Relaxed surfaces of TiZrSi3Se (Cmcm)

Miller indices refer to the conventional cell with roughly a = 3.6 Å, b = 31.2 Å, c = 3.6 Å. A slab's termination, or an adsorbate's site, needn't be the most stable one. Unless it was free, the lattice is the bulk crystal's, which may come from another functional.

A (010) slab (2 Se, 6 Si, 2 Ti and 2 Zr atoms), relaxed in r2SCAN:
12
Lattice="3.5524 0 0 0 3.5698 0 0 0 28.2975" pbc="T T F"
Se 0 0.892 7.44
Zr 1.776 2.677 8.609
Si 1.776 0.892 10.76
Si 0 2.677 10.763
Ti 0 0.892 12.763
Si 1.776 2.677 13.352
Si 1.776 0.892 14.945
Ti 0 2.677 15.534
Si 0 0.892 17.535
Si 1.776 2.677 17.537
Zr 1.776 0.892 19.689
Se 0 2.677 20.857
